Relaxed surfaces of Se2Ag2Ba (I4/mmm)

Miller indices refer to the conventional cell with roughly a = 4.2 Å, c = 14.0 Å. A slab's termination, or an adsorbate's site, needn't be the most stable one. Unless it was free, the lattice is the bulk crystal's, which may come from another functional.

A (001) slab with Ag2Se2 beyond the crystal's formula (4 Ag, 1 Ba and 4 Se atoms), relaxed in r2SCAN+rVV10:
9
Lattice="4.1623 0 0 0 4.1623 0 0 0 26.5083" pbc="T T F"
Se 0 0 8.045
Ag 2.081 0 9.638
Ag 0 2.081 9.638
Se 2.081 2.081 11.517
Ba 0 0 13.254
Se 2.081 2.081 14.991
Ag 2.081 0 16.87
Ag 0 2.081 16.87
Se 0 0 18.463

A (001) slab with Se4 beyond the crystal's formula (8 Ag, 4 Ba and 12 Se atoms), relaxed in r2SCAN+rVV10:
24
Lattice="4.1623 0 0 0 8.3246 0 0 0 33.5846" pbc="T T F"
Se 0 0.972 8.733
Se 0 3.292 8.814
Ag 2.081 0.196 10.048
Ag 2.081 4.074 10.116
Se 2.081 6.33 11.444
Se 2.081 2.221 12.042
Ba 0 4.377 13.206
Ba 0 8.278 13.168
Se 2.081 1.983 14.952
Se 2.081 6.301 15.05
Ag 0 2.08 16.692
Ag 2.081 4.161 16.706
Ag 2.081 0.001 16.892
Ag 0 6.245 16.878
Se 0 4.105 18.535
Se 0 0.099 18.633
Ba 2.081 2.128 20.417
Ba 2.081 6.029 20.379
Se 0 8.185 21.542
Se 0 4.076 22.141
Ag 0 1.885 23.537
Ag 0 6.332 23.469
Se 2.081 7.113 24.771
Se 2.081 1.11 24.851

A (001) slab with Se4 beyond the crystal's formula (8 Ag, 4 Ba and 12 Se atoms), relaxed in r2SCAN+rVV10:
24
Lattice="4.1623 0 0 0 8.3246 0 0 0 33.5846" pbc="T T F"
Se 0 0.972 8.686
Se 0 3.286 8.715
Ag 2.081 0.196 10.05
Ag 2.081 4.074 10.067
Se 2.081 6.308 11.404
Se 2.081 2.186 12
Ba 0 4.339 13.197
Ba 0 8.278 13.177
Se 2.081 1.995 14.979
Se 2.081 6.28 15.027
Ag 0 2.093 16.72
Ag 2.081 4.166 16.729
Ag 0 6.24 16.856
Ag 2.081 8.313 16.865
Se 0 0.086 18.606
Se 0 4.126 18.557
Ba 2.081 2.127 20.407
Ba 2.081 6.066 20.388
Se 0 8.219 21.585
Se 0 4.098 22.181
Ag 0 1.885 23.535
Ag 0 6.332 23.518
Se 2.081 1.109 24.899
Se 2.081 7.119 24.869

A (001) slab with Se2 beyond the crystal's formula (8 Ag, 4 Ba and 10 Se atoms), relaxed in r2SCAN+rVV10:
22
Lattice="5.8864 0 0 0 5.8864 0 0 0 33.397" pbc="T T F"
Se 0 0 9.071
Ba 2.943 0 10.061
Se 2.943 2.943 11.339
Se 0 0 11.485
Ag 1.497 1.541 13.149
Ag 4.39 1.541 13.149
Ag 1.497 4.346 13.149
Ag 4.39 4.346 13.149
Se 2.943 0 14.941
Se 0 2.943 14.993
Ba 0 0 16.698
Ba 2.943 2.943 16.698
Se 0 2.943 18.404
Se 2.943 0 18.456
Ag 1.497 1.541 20.248
Ag 4.39 1.541 20.248
Ag 1.497 4.346 20.248
Ag 4.39 4.346 20.248
Se 0 0 21.912
Se 2.943 2.943 22.058
Ba 2.943 0 23.336
Se 0 0 24.326

A (001) slab with Ag2Se2 beyond the crystal's formula (10 Ag, 4 Ba and 10 Se atoms), relaxed in r2SCAN+rVV10:
24
Lattice="4.1623 0 0 0 8.3246 0 0 0 33.5846" pbc="T T F"
Se 0 8.3 7.842
Ag 2.081 0.003 9.233
Ag 0 1.614 10.02
Ag 0 6.7 10.028
Se 2.081 2.109 11.49
Se 2.081 6.218 11.507
Ba 0 4.16 13.156
Ba 0 0.001 13.318
Se 2.081 2.094 14.976
Se 2.081 6.232 14.989
Ag 2.081 0.006 16.791
Ag 0 2.086 16.785
Ag 2.081 4.157 16.8
Ag 0 6.238 16.794
Se 0 0.012 18.595
Se 0 4.149 18.608
Ba 2.081 6.242 20.266
Ba 2.081 2.083 20.429
Se 0 0.026 22.078
Se 0 4.134 22.095
Ag 2.081 4.629 23.564
Ag 2.081 7.868 23.557
Ag 0 6.241 24.352
Se 2.081 6.268 25.742

A (001) slab (8 Ag, 4 Ba and 8 Se atoms), relaxed in r2SCAN+rVV10:
20
Lattice="5.8864 0 0 0 5.8864 0 0 0 29.9526" pbc="T T F"
Ba 0 0 8.611
Se 2.943 0 9.627
Se 0 2.943 9.627
Ag 1.497 1.497 11.438
Ag 4.389 1.497 11.438
Ag 1.497 4.389 11.438
Ag 4.389 4.389 11.438
Se 0 0 13.23
Se 2.943 2.943 13.272
Ba 2.943 0 14.976
Ba 0 2.943 14.976
Se 0 0 16.722
Se 2.943 2.943 16.68
Ag 1.497 1.497 18.515
Ag 4.389 1.497 18.515
Ag 1.497 4.389 18.515
Ag 4.389 4.389 18.515
Se 2.943 0 20.325
Se 0 2.943 20.325
Ba 0 0 21.342
